Relaxed structures from a DFT study of Sn on Co's site at the prismatic ⟨a⟩ edge dislocation in Co (P63/mmc)

They can include metastable forms and reference structures, such as a clean host or a free molecule. Learned potentials proposed many of the starting structures, and made any amorphous part.

The defect in the dipole's cell (Co647Sn, net moment 1069.8 μB), relaxed in RPBE with the first 418 atoms held:
648
Lattice="34.2018 0 0 1.196 26.1624 0 0 0 8.156" pbc="T T T"
Co 17.907 1.325 0.001
Co 15.282 1.448 0.001
Co 33.582 1.363 0.001
Co 2.027 1.491 0.001
Co 4.681 1.609 0.001
Co 12.645 1.569 0.001
Co 7.336 1.68 0.001
Co 10.004 1.654 0.001
Co 19.279 3.416 0.001
Co 32.184 3.433 0.001
Co 0.604 3.548 0.001
Co 16.681 3.523 0.001
Co 14.055 3.643 0.001
Co 3.256 3.677 0.001
Co 5.948 3.788 0.001
Co 8.689 3.794 0.001
Co 11.393 3.764 0.001
Co 20.625 5.539 0.001
Co 23.17 5.476 0.001
Co 25.712 5.454 0
Co 28.258 5.478 0
Co 30.814 5.542 0
Co 18.069 5.632 0.001
Co 33.387 5.639 0
Co 15.489 5.74 0.001
Co 1.791 5.756 0
Co 4.462 5.893 0
Co 12.86 5.859 0.001
Co 7.307 5.96 0.001
Co 10.089 5.976 0.001
Co 24.451 7.643 0
Co 26.961 7.641 0
Co 21.945 7.691 0.001
Co 29.471 7.686 0
Co 19.448 7.778 0.001
Co 31.973 7.774 0
Co 16.964 7.889 0.001
Co 34.456 7.896 0.001
Co 14.511 8.026 0.001
Co 2.693 8.055 0.001
Co 12.108 8.194 0.001
Co 5.075 8.252 0.001
Co 7.418 8.374 0.002
Co 9.756 8.363 0.001
Co 25.699 9.824 0
Co 28.177 9.848 0
Co 20.755 9.941 0.001
Co 23.222 9.857 0
Co 30.647 9.928 0
Co 33.101 10.05 0.001
Co 18.301 10.056 0.001
Co 1.332 10.203 0.001
Co 15.864 10.191 0.001
Co 13.442 10.341 0.001
Co 3.75 10.373 0.001
Co 6.172 10.517 0.001
Co 11.025 10.488 0.001
Co 8.597 10.565 0.001
Co 19.579 12.227 0.001
Co 17.148 12.363 0.001
Co 34.24 12.359 0.001
Co 2.466 12.515 0.001
Co 14.72 12.501 0.001
Co 4.905 12.645 0.001
Co 12.286 12.629 0.001
Co 7.365 12.718 0.001
Co 9.833 12.71 0.001
Co 18.404 14.535 0.001
Co 1.202 14.665 0.001
Co 15.973 14.668 0.001
Co 3.648 14.791 0.001
Co 13.531 14.785 0.001
Co 6.114 14.875 0.001
Co 8.594 14.902 0.001
Co 11.071 14.87 0.001
Co 17.246 16.829 0.001
Co 2.369 16.935 0.001
Co 14.794 16.94 0.001
Co 4.845 17.024 0.001
Co 12.322 17.026 0.001
Co 7.337 17.072 0.001
Co 9.833 17.072 0.001
Co 16.109 19.079 0.001
Co 3.535 19.158 0.001
Co 6.054 19.223 0.001
Co 8.577 19.248 0.001
Co 11.097 19.229 0.001
Co 13.61 19.169 0.001
Co 4.732 21.344 0.001
Co 14.95 21.284 0.001
Co 7.291 21.399 0.001
Co 9.845 21.406 0.001
Co 12.396 21.365 0.001
Co 3.377 23.429 0.001
Co 16.319 23.366 0.001
Co 5.975 23.517 0.001
Co 11.141 23.542 0.001
Co 13.726 23.47 0.001
Co 8.561 23.56 0.001
Co 17.711 25.425 0.001
Co 1.986 25.481 0.001
Co 15.089 25.548 0.001
Co 4.62 25.599 0.001
Co 12.473 25.646 0.001
Co 7.243 25.683 0.001
Co 9.857 25.705 0.001
Co 16.566 0.744 2.04
Co 0.731 0.806 2.04
Co 3.376 0.924 2.04
Co 13.939 0.867 2.04
Co 6.025 1.021 2.04
Co 8.662 1.047 2.04
Co 11.309 0.97 2.04
Co 20.552 2.698 2.04
Co 30.901 2.732 2.04
Co 17.96 2.802 2.04
Co 33.513 2.845 2.04
Co 15.352 2.922 2.04
Co 1.942 2.969 2.04
Co 12.724 3.042 2.04
Co 4.597 3.087 2.04
Co 10.064 3.137 2.04
Co 7.308 3.195 2.04
Co 21.884 4.802 2.04
Co 24.435 4.759 2.039
Co 26.988 4.764 2.04
Co 29.547 4.817 2.04
Co 19.329 4.884 2.04
Co 32.116 4.905 2.04
Co 0.498 5.011 2.04
Co 16.766 4.986 2.04
Co 3.113 5.12 2.04
Co 14.178 5.092 2.04
Co 5.794 5.2 2.04
Co 8.76 5.176 2.04
Co 11.54 5.184 2.04
Co 23.183 6.936 2.039
Co 25.704 6.915 2.039
Co 28.227 6.94 2.039
Co 20.671 6.998 2.04
Co 30.746 7.003 2.039
Co 18.172 7.089 2.04
Co 33.251 7.098 2.04
Co 1.523 7.213 2.04
Co 15.695 7.195 2.04
Co 3.937 7.349 2.04
Co 13.263 7.314 2.04
Co 10.896 7.438 2.04
Co 6.281 7.463 2.041
Co 8.582 7.479 2.041
Co 21.96 9.141 2.04
Co 24.448 9.093 2.039
Co 26.944 9.091 2.039
Co 29.437 9.137 2.039
Co 19.489 9.227 2.04
Co 31.914 9.225 2.04
Co 17.037 9.339 2.04
Co 34.367 9.346 2.04
Co 2.593 9.495 2.04
Co 14.605 9.47 2.04
Co 12.192 9.616 2.04
Co 5.001 9.655 2.04
Co 9.791 9.741 2.04
Co 7.399 9.761 2.041
Co 20.752 11.383 2.04
Co 18.31 11.501 2.04
Co 33.081 11.494 2.04
Co 1.31 11.644 2.04
Co 15.879 11.634 2.04
Co 3.734 11.798 2.04
Co 13.454 11.774 2.04
Co 6.161 11.919 2.04
Co 11.028 11.897 2.04
Co 8.596 11.958 2.04
Co 17.136 13.806 2.04
Co 14.705 13.942 2.04
Co 2.472 13.952 2.04
Co 4.911 14.076 2.04
Co 7.362 14.142 2.04
Co 9.819 14.136 2.04
Co 12.267 14.062 2.04
Co 15.982 16.112 2.04
Co 3.635 16.233 2.04
Co 13.528 16.227 2.04
Co 6.105 16.314 2.04
Co 8.584 16.34 2.04
Co 11.061 16.309 2.04
Co 14.834 18.39 2.04
Co 4.811 18.475 2.04
Co 7.321 18.523 2.04
Co 9.83 18.522 2.04
Co 12.336 18.475 2.04
Co 16.21 20.536 2.04
Co 3.465 20.619 2.04
Co 13.654 20.628 2.04
Co 6.022 20.685 2.04
Co 8.568 20.71 2.04
Co 11.11 20.689 2.04
Co 4.695 22.818 2.04
Co 12.416 22.836 2.04
Co 14.999 22.752 2.04
Co 7.276 22.873 2.04
Co 9.846 22.879 2.04
Co 16.37 24.843 2.04
Co 3.33 24.912 2.04
Co 5.953 25.005 2.04
Co 8.555 25.049 2.04
Co 11.148 25.03 2.04
Co 13.756 24.95 2.04
Co 17.907 1.325 4.079
Co 15.282 1.448 4.079
Co 33.582 1.363 4.079
Co 2.027 1.491 4.079
Co 4.681 1.609 4.079
Co 12.645 1.569 4.079
Co 7.336 1.68 4.079
Co 10.004 1.654 4.079
Co 19.279 3.416 4.079
Co 32.184 3.433 4.079
Co 0.604 3.548 4.078
Co 16.681 3.523 4.079
Co 14.055 3.643 4.079
Co 3.256 3.677 4.079
Co 5.948 3.788 4.079
Co 8.689 3.794 4.079
Co 11.393 3.764 4.079
Co 20.625 5.539 4.079
Co 23.17 5.476 4.079
Co 25.712 5.454 4.078
Co 28.258 5.478 4.078
Co 30.814 5.542 4.078
Co 18.069 5.632 4.079
Co 33.387 5.639 4.078
Co 15.489 5.74 4.079
Co 1.791 5.756 4.078
Co 4.462 5.893 4.078
Co 12.86 5.859 4.079
Co 7.307 5.96 4.079
Co 10.089 5.976 4.079
Co 24.451 7.643 4.078
Co 26.961 7.641 4.078
Co 21.945 7.691 4.079
Co 29.471 7.686 4.078
Co 19.448 7.778 4.079
Co 31.973 7.774 4.078
Co 16.964 7.889 4.079
Co 34.456 7.897 4.079
Co 14.511 8.026 4.079
Co 2.693 8.055 4.079
Co 12.108 8.194 4.079
Co 5.075 8.252 4.079
Co 7.418 8.374 4.08
Co 9.756 8.363 4.079
Co 25.699 9.824 4.078
Co 28.177 9.848 4.078
Co 20.755 9.941 4.079
Co 23.222 9.857 4.078
Co 30.647 9.928 4.078
Co 33.101 10.05 4.079
Co 18.301 10.056 4.079
Co 1.332 10.203 4.079
Co 15.864 10.191 4.079
Co 13.442 10.341 4.079
Co 3.75 10.373 4.079
Co 6.172 10.517 4.079
Co 11.025 10.488 4.079
Co 8.597 10.565 4.079
Co 19.579 12.227 4.079
Co 17.148 12.363 4.079
Co 34.24 12.359 4.079
Co 2.466 12.515 4.079
Co 14.72 12.501 4.079
Co 4.905 12.645 4.079
Co 12.286 12.629 4.079
Co 7.365 12.718 4.079
Co 9.833 12.71 4.079
Co 18.404 14.535 4.079
Co 1.202 14.665 4.079
Co 15.973 14.668 4.079
Co 3.648 14.791 4.079
Co 13.531 14.785 4.079
Co 6.114 14.875 4.079
Co 8.594 14.902 4.079
Co 11.071 14.87 4.079
Co 17.246 16.829 4.079
Co 2.369 16.935 4.079
Co 14.794 16.94 4.079
Co 4.845 17.024 4.079
Co 12.322 17.026 4.079
Co 7.337 17.072 4.079
Co 9.833 17.072 4.079
Co 16.109 19.079 4.079
Co 3.535 19.158 4.079
Co 6.054 19.223 4.079
Co 8.577 19.248 4.079
Co 11.097 19.229 4.079
Co 13.61 19.169 4.079
Co 4.732 21.344 4.079
Co 14.95 21.284 4.079
Co 7.291 21.399 4.079
Co 9.845 21.406 4.079
Co 12.396 21.365 4.079
Co 3.377 23.429 4.079
Co 16.319 23.366 4.079
Co 5.975 23.517 4.079
Co 11.141 23.542 4.079
Co 13.726 23.47 4.079
Co 8.561 23.56 4.079
Co 17.711 25.425 4.079
Co 1.986 25.481 4.079
Co 15.089 25.548 4.079
Co 4.62 25.599 4.079
Co 12.473 25.646 4.079
Co 7.243 25.683 4.079
Co 9.857 25.705 4.079
Co 16.566 0.744 6.118
Co 0.731 0.806 6.118
Co 3.376 0.924 6.118
Co 13.939 0.867 6.118
Co 6.025 1.021 6.118
Co 8.662 1.047 6.118
Co 11.309 0.97 6.118
Co 20.552 2.698 6.118
Co 30.901 2.732 6.118
Co 17.96 2.802 6.118
Co 33.513 2.845 6.118
Co 15.352 2.922 6.118
Co 1.942 2.969 6.118
Co 12.724 3.042 6.118
Co 4.597 3.087 6.118
Co 10.064 3.137 6.118
Co 7.308 3.195 6.118
Co 21.884 4.802 6.118
Co 24.435 4.759 6.117
Co 26.988 4.764 6.118
Co 29.547 4.817 6.118
Co 19.329 4.884 6.118
Co 32.116 4.905 6.118
Co 0.498 5.011 6.118
Co 16.766 4.986 6.118
Co 3.113 5.12 6.118
Co 14.178 5.092 6.118
Co 5.794 5.2 6.118
Co 8.76 5.176 6.118
Co 11.54 5.184 6.118
Co 23.183 6.936 6.117
Co 25.704 6.915 6.117
Co 28.227 6.94 6.117
Co 20.671 6.998 6.118
Co 30.746 7.003 6.117
Co 18.172 7.089 6.118
Co 33.251 7.098 6.118
Co 1.523 7.213 6.118
Co 15.695 7.195 6.118
Co 3.937 7.349 6.118
Co 13.263 7.314 6.118
Co 10.896 7.438 6.118
Co 6.281 7.463 6.119
Co 8.582 7.479 6.119
Co 21.96 9.141 6.118
Co 24.448 9.093 6.117
Co 26.944 9.091 6.117
Co 29.437 9.137 6.117
Co 19.489 9.227 6.118
Co 31.914 9.225 6.118
Co 17.037 9.339 6.118
Co 34.367 9.346 6.118
Co 2.593 9.495 6.118
Co 14.605 9.47 6.118
Co 12.192 9.616 6.118
Co 5.001 9.655 6.118
Co 9.791 9.741 6.118
Co 7.399 9.761 6.119
Co 20.752 11.383 6.118
Co 18.31 11.501 6.118
Co 33.081 11.494 6.118
Co 1.31 11.644 6.118
Co 15.879 11.634 6.118
Co 3.734 11.798 6.118
Co 13.454 11.774 6.118
Co 6.161 11.919 6.118
Co 11.028 11.897 6.118
Co 8.596 11.958 6.118
Co 17.136 13.806 6.118
Co 14.705 13.942 6.118
Co 2.472 13.952 6.118
Co 4.911 14.076 6.118
Co 7.362 14.142 6.118
Co 9.819 14.136 6.118
Co 12.267 14.062 6.118
Co 15.982 16.112 6.118
Co 3.635 16.233 6.118
Co 13.528 16.227 6.118
Co 6.105 16.314 6.118
Co 8.584 16.34 6.118
Co 11.061 16.309 6.118
Co 14.834 18.39 6.118
Co 4.811 18.475 6.118
Co 7.321 18.523 6.118
Co 9.83 18.522 6.118
Co 12.336 18.475 6.118
Co 16.21 20.536 6.118
Co 3.465 20.619 6.118
Co 13.654 20.628 6.118
Co 6.022 20.685 6.118
Co 8.568 20.71 6.118
Co 11.11 20.689 6.118
Co 4.695 22.818 6.118
Co 12.416 22.836 6.118
Co 14.999 22.752 6.118
Co 7.276 22.873 6.118
Co 9.846 22.879 6.118
Co 16.37 24.843 6.118
Co 3.33 24.912 6.118
Co 5.953 25.005 6.118
Co 8.555 25.049 6.118
Co 11.148 25.03 6.118
Co 13.756 24.95 6.118
Co 23.136 1.125 0.001
Co 25.721 1.093 0.001
Co 28.31 1.136 0.001
Co 20.514 1.229 0
Co 30.948 1.252 0
Co 21.868 3.328 0.001
Co 24.436 3.28 0
Co 26.999 3.283 0
Co 29.576 3.337 0
Co 24.463 12.03 0
Co 26.919 12.018 0
Co 22.016 12.108 0
Co 29.372 12.079 0
Co 31.811 12.202 0
Co 23.257 14.276 0.001
Co 20.83 14.398 0.001
Co 30.552 14.354 0.001
Co 32.976 14.509 0.001
Co 24.501 16.433 0.003
Co 29.293 16.492 0.002
Co 19.68 16.698 0.001
Co 31.701 16.656 -0.001
Co 34.124 16.809 0.001
Co 23.4 18.725 0.007
Co 30.383 18.792 0.007
Co 21.02 18.856 0.002
Co 32.784 18.944 0.001
Co 18.581 18.969 0.001
Co 1.044 19.062 0.001
Co 20.051 21.079 0.001
Co 17.498 21.184 0.001
Co 33.81 21.154 0.002
Co 2.172 21.26 0.001
Co 32.365 23.205 -0.001
Co 18.904 23.256 0.001
Co 34.977 23.323 0.001
Co 25.613 25.075 0.001
Co 28.227 25.084 0.002
Co 22.936 25.218 0
Co 30.913 25.244 0
Co 20.317 25.318 0
Co 33.556 25.364 0.001
Co 24.42 0.441 2.04
Co 21.792 0.535 2.04
Co 27.025 0.454 2.04
Co 19.18 0.631 2.04
Co 29.663 0.57 2.04
Co 32.295 0.686 2.04
Co 23.142 2.618 2.04
Co 25.717 2.592 2.04
Co 28.296 2.635 2.04
Co 23.21 11.297 2.039
Co 25.686 11.261 2.039
Co 28.168 11.284 2.039
Co 30.636 11.365 2.039
Co 26.918 13.438 2.039
Co 22 13.544 2.039
Co 24.449 13.456 2.039
Co 29.382 13.505 2.039
Co 31.822 13.639 2.04
Co 19.566 13.669 2.04
Co 34.249 13.797 2.04
Co 25.693 15.59 2.039
Co 28.123 15.62 2.039
Co 23.266 15.696 2.039
Co 20.847 15.835 2.039
Co 30.545 15.78 2.039
Co 32.962 15.948 2.04
Co 18.421 15.978 2.04
Co 1.189 16.105 2.04
Co 26.896 17.724 2.039
Co 24.553 17.822 2.039
Co 29.243 17.889 2.039
Co 22.181 17.99 2.039
Co 19.771 18.144 2.04
Co 31.624 18.093 2.04
Co 17.314 18.274 2.04
Co 34.049 18.257 2.04
Co 2.319 18.382 2.04
Co 23.923 20.181 2.04
Co 29.957 20.25 2.04
Co 21.342 20.308 2.04
Sn 26.936 20.27 2.039
Co 18.755 20.42 2.04
Co 32.53 20.396 2.04
Co 35.114 20.517 2.04
Co 22.797 22.43 2.04
Co 25.429 22.424 2.04
Co 28.432 22.44 2.04
Co 20.184 22.529 2.04
Co 31.074 22.495 2.04
Co 17.585 22.646 2.04
Co 33.694 22.613 2.04
Co 2.1 22.729 2.04
Co 26.922 24.438 2.04
Co 24.228 24.535 2.04
Co 21.599 24.617 2.04
Co 29.62 24.566 2.04
Co 18.983 24.726 2.04
Co 32.267 24.679 2.04
Co 34.902 24.801 2.04
Co 23.136 1.125 4.078
Co 25.721 1.093 4.079
Co 28.31 1.136 4.078
Co 20.514 1.229 4.08
Co 30.948 1.252 4.08
Co 21.868 3.328 4.079
Co 24.436 3.28 4.079
Co 26.999 3.283 4.079
Co 29.576 3.337 4.079
Co 24.463 12.03 4.078
Co 26.919 12.018 4.079
Co 22.016 12.108 4.079
Co 29.372 12.079 4.078
Co 31.811 12.202 4.079
Co 25.689 14.204 4.08
Co 28.125 14.232 4.08
Co 23.257 14.276 4.078
Co 20.83 14.398 4.079
Co 30.553 14.354 4.078
Co 32.976 14.509 4.079
Co 24.501 16.433 4.075
Co 26.896 16.387 4.082
Co 29.293 16.492 4.077
Co 22.095 16.561 4.08
Co 19.68 16.698 4.079
Co 31.701 16.656 4.08
Co 34.124 16.809 4.079
Co 23.4 18.725 4.072
Co 25.727 18.666 4.127
Co 28.042 18.684 4.124
Co 30.383 18.792 4.072
Co 21.02 18.856 4.077
Co 32.784 18.944 4.078
Co 18.581 18.969 4.079
Co 1.044 19.062 4.079
Co 25.191 20.935 4.123
Co 28.665 20.936 4.126
Co 22.624 20.987 4.083
Co 31.234 21.039 4.082
Co 20.051 21.079 4.079
Co 17.498 21.184 4.079
Co 33.81 21.154 4.079
Co 2.172 21.26 4.079
Co 26.929 22.83 4.085
Co 24.117 23.067 4.084
Co 29.733 23.089 4.084
Co 21.5 23.151 4.081
Co 32.365 23.205 4.081
Co 18.904 23.256 4.079
Co 34.977 23.323 4.079
Co 25.613 25.075 4.078
Co 28.227 25.084 4.078
Co 22.936 25.218 4.079
Co 30.913 25.244 4.079
Co 20.317 25.318 4.079
Co 33.556 25.364 4.079
Co 24.422 0.435 6.118
Co 27.023 0.448 6.118
Co 21.798 0.527 6.118
Co 19.182 0.629 6.118
Co 29.657 0.563 6.118
Co 32.293 0.684 6.118
Co 23.142 2.616 6.118
Co 25.717 2.591 6.118
Co 28.296 2.633 6.118
Co 23.211 11.298 6.117
Co 25.687 11.263 6.117
Co 28.168 11.286 6.117
Co 30.635 11.366 6.117
Co 26.918 13.443 6.117
Co 21.999 13.543 6.117
Co 24.45 13.459 6.117
Co 29.381 13.51 6.117
Co 31.822 13.638 6.118
Co 19.566 13.669 6.118
Co 34.249 13.797 6.118
Co 25.694 15.605 6.117
Co 28.122 15.639 6.117
Co 23.263 15.69 6.117
Co 20.846 15.834 6.118
Co 30.547 15.776 6.117
Co 32.963 15.949 6.118
Co 18.421 15.978 6.118
Co 1.189 16.105 6.118
Co 24.54 17.808 6.117
Co 26.894 17.795 6.117
Co 29.248 17.885 6.117
Co 22.182 17.993 6.117
Co 19.772 18.143 6.118
Co 31.62 18.097 6.118
Co 17.314 18.274 6.118
Co 34.047 18.256 6.118
Co 2.318 18.383 6.118
Co 23.993 20.162 6.117
Co 29.907 20.235 6.118
Co 21.344 20.305 6.118
Co 26.935 20.281 6.117
Co 18.758 20.42 6.118
Co 32.531 20.395 6.118
Co 35.112 20.517 6.118
Co 22.816 22.417 6.118
Co 25.497 22.356 6.118
Co 28.37 22.372 6.118
Co 20.188 22.527 6.118
Co 31.057 22.485 6.118
Co 17.587 22.646 6.118
Co 33.691 22.612 6.118
Co 2.099 22.729 6.118
Co 26.923 24.428 6.118
Co 24.242 24.52 6.118
Co 21.606 24.611 6.118
Co 29.607 24.552 6.118
Co 18.985 24.725 6.118
Co 32.262 24.675 6.118
Co 34.9 24.8 6.118
Co 25.727 18.666 8.107
Co 28.042 18.684 8.111
Co 25.19 20.935 8.112
Co 28.665 20.936 8.109
Co 25.689 14.204 8.155
Co 28.125 14.232 8.154
Co 26.896 16.387 8.152
Co 22.095 16.561 8.155
Co 22.624 20.987 8.152
Co 31.233 21.039 8.153
Co 26.928 22.83 8.15
Co 24.117 23.067 8.152
Co 29.733 23.089 8.152
Co 21.5 23.151 8.155
